Relaxed structures: Rh(111) on LaAlO3(11−20) (rhombohedral perovskite structure)

The metal film is strained to fit the substrate, and the learned potential PET-MAD placed it. DFT then relaxed the substrate's upper half and the film's two nearest planes, with the rest of the film rigid.

The substrate's slab alone (24 Al, 24 La and 72 O atoms), relaxed in r2SCAN+rVV10:
120
Lattice="-7.5501 -5.3435 0 7.591 -10.6871 0 0 0 29.6842" pbc="T T F"
O 0.052 -12.362 5.5
O -3.779 -9.016 5.5
O 3.785 -9.016 5.5
O 0.038 -7.019 5.5
O -3.793 -3.673 5.5
O 0.024 -1.675 5.5
O -1.864 -10.689 6.412
O 5.7 -10.689 6.412
La -1.871 -8.017 6.418
La 5.693 -8.017 6.418
O -1.878 -5.346 6.412
La -1.884 -2.674 6.418
La 1.925 -13.361 6.457
O 1.918 -10.688 6.539
La 1.911 -8.018 6.457
O -5.66 -5.345 6.539
O 1.904 -5.345 6.539
La 1.898 -2.674 6.457
Al 0.009 -10.907 6.594
Al -3.737 -10.471 6.594
Al 3.827 -10.471 6.594
Al -0.005 -5.563 6.594
Al -3.751 -5.128 6.594
Al -0.018 -0.22 6.594
O -0.016 -14.601 7.616
O 3.864 -12.12 7.615
O -0.029 -9.258 7.616
O -3.713 -6.776 7.615
O 3.851 -6.776 7.615
O -0.043 -3.914 7.616
O -0.037 -11.887 8.091
O -3.692 -9.49 8.091
O 3.872 -9.49 8.091
O -0.05 -6.543 8.091
O -3.705 -4.147 8.091
O -0.064 -1.2 8.091
O 1.925 -13.36 9.063
O 1.911 -8.016 9.063
O 1.897 -2.672 9.063
Al 0.046 -13.366 9.187
Al 3.803 -13.354 9.187
La -1.864 -10.688 9.22
La 1.918 -10.688 9.209
La 5.7 -10.688 9.22
Al -3.774 -8.01 9.187
Al 0.033 -8.022 9.187
Al 3.789 -8.01 9.187
La -5.66 -5.345 9.209
La -1.877 -5.345 9.22
La 1.904 -5.345 9.209
Al 0.019 -2.679 9.187
O -1.871 -8.016 9.293
O 5.693 -8.016 9.293
O -1.885 -2.672 9.293
O 0.143 -14.769 10.465
O 3.707 -11.948 10.465
O 0.13 -9.426 10.465
O -3.871 -6.605 10.465
O 3.693 -6.605 10.465
O 0.116 -4.082 10.465
O 0.136 -12.098 10.614
O -3.864 -9.277 10.614
O 3.7 -9.277 10.614
O 0.123 -6.754 10.614
O -3.878 -3.933 10.614
O 0.109 -1.411 10.614
O -1.864 -10.688 11.786
O 5.7 -10.688 11.786
O -1.878 -5.344 11.786
La 1.925 -13.36 11.869
Al 0.04 -10.694 11.891
Al 3.796 -10.682 11.891
La -1.871 -8.017 11.858
La 1.911 -8.017 11.869
La 5.692 -8.017 11.858
Al -7.537 -5.35 11.891
Al 0.026 -5.35 11.891
Al -3.781 -5.338 11.891
Al 3.782 -5.338 11.891
La -1.885 -2.673 11.858
La 1.898 -2.673 11.869
O 1.918 -10.687 12.015
O -5.659 -5.344 12.015
O 1.904 -5.344 12.015
O -0.03 -14.558 12.986
O 3.879 -12.162 12.986
O -0.044 -9.214 12.986
O -3.699 -6.818 12.986
O 3.865 -6.819 12.986
O -0.057 -3.871 12.986
O -0.022 -11.929 13.463
O -3.706 -9.448 13.462
O 3.858 -9.448 13.462
O -0.035 -6.585 13.463
O -3.72 -4.104 13.462
O -0.049 -1.242 13.463
Al 0.016 -13.578 14.483
O 1.925 -13.361 14.538
Al 3.833 -13.142 14.483
Al 0.002 -8.235 14.483
O 1.911 -8.018 14.538
Al -3.744 -7.799 14.483
Al 3.82 -7.799 14.483
Al -0.012 -2.891 14.483
O 1.897 -2.674 14.538
La 1.918 -10.688 14.621
La -5.66 -5.345 14.621
La 1.904 -5.345 14.621
La -1.864 -10.689 14.659
La 5.7 -10.689 14.659
O -1.871 -8.016 14.664
O 5.693 -8.016 14.664
La -1.878 -5.346 14.659
O -1.885 -2.672 14.664
O 0.057 -15.033 15.577
O 3.791 -11.688 15.577
O 0.044 -9.69 15.577
O -3.786 -6.344 15.577
O 3.777 -6.345 15.577
O 0.03 -4.346 15.577

The strained film alone (80 Rh atoms), relaxed in r2SCAN+rVV10:
80
Lattice="-7.5501 -5.3435 0 7.591 -10.6871 0 0 0 29.6842" pbc="T T F"
Rh 1.517 -14.138 17.675
Rh -0.001 -12 17.675
Rh 2.646 -11.733 17.675
Rh 5.293 -11.466 17.675
Rh -1.519 -9.863 17.675
Rh 1.128 -9.596 17.675
Rh 3.774 -9.328 17.675
Rh 6.421 -9.061 17.675
Rh -3.037 -7.725 17.675
Rh -0.39 -7.458 17.675
Rh 2.256 -7.191 17.675
Rh 4.903 -6.924 17.675
Rh -4.555 -5.588 17.675
Rh -1.909 -5.321 17.675
Rh 0.738 -5.054 17.675
Rh 3.385 -4.786 17.675
Rh -3.427 -3.183 17.675
Rh -0.78 -2.916 17.675
Rh 1.866 -2.649 17.675
Rh 0.348 -0.512 17.675
Rh 0.118 -13.521 19.851
Rh 2.765 -13.254 19.851
Rh -1.4 -11.384 19.851
Rh 1.247 -11.117 19.851
Rh 3.894 -10.849 19.851
Rh 6.54 -10.582 19.851
Rh -2.918 -9.246 19.851
Rh -0.271 -8.979 19.851
Rh 2.375 -8.712 19.851
Rh 5.022 -8.445 19.851
Rh -4.436 -7.109 19.851
Rh -1.789 -6.842 19.851
Rh 0.857 -6.575 19.851
Rh 3.504 -6.307 19.851
Rh -5.954 -4.972 19.851
Rh -3.308 -4.704 19.851
Rh -0.661 -4.437 19.851
Rh 1.986 -4.17 19.851
Rh -2.179 -2.3 19.851
Rh 0.467 -2.033 19.851
Rh 0.239 -15.042 22.024
Rh -1.279 -12.905 22.024
Rh 1.368 -12.637 22.024
Rh 4.014 -12.37 22.024
Rh -2.797 -10.767 22.024
Rh -0.151 -10.5 22.024
Rh 2.496 -10.233 22.024
Rh 5.143 -9.966 22.024
Rh -4.315 -8.63 22.024
Rh -1.669 -8.363 22.024
Rh 0.978 -8.095 22.024
Rh 3.625 -7.828 22.024
Rh -5.834 -6.492 22.024
Rh -3.187 -6.225 22.024
Rh -0.54 -5.958 22.024
Rh 2.106 -5.691 22.024
Rh -4.705 -4.088 22.024
Rh -2.058 -3.821 22.024
Rh 0.588 -3.553 22.024
Rh -0.93 -1.416 22.024
Rh 1.498 -14.152 24.211
Rh -0.021 -12.014 24.211
Rh 2.626 -11.747 24.211
Rh 5.273 -11.48 24.211
Rh -1.539 -9.877 24.211
Rh 1.108 -9.61 24.211
Rh 3.754 -9.342 24.211
Rh 6.401 -9.075 24.211
Rh -3.057 -7.739 24.211
Rh -0.41 -7.472 24.211
Rh 2.236 -7.205 24.211
Rh 4.883 -6.938 24.211
Rh -4.575 -5.602 24.211
Rh -1.929 -5.335 24.211
Rh 0.718 -5.067 24.211
Rh 3.365 -4.8 24.211
Rh -3.447 -3.197 24.211
Rh -0.8 -2.93 24.211
Rh 1.847 -2.663 24.211
Rh 0.328 -0.525 24.211
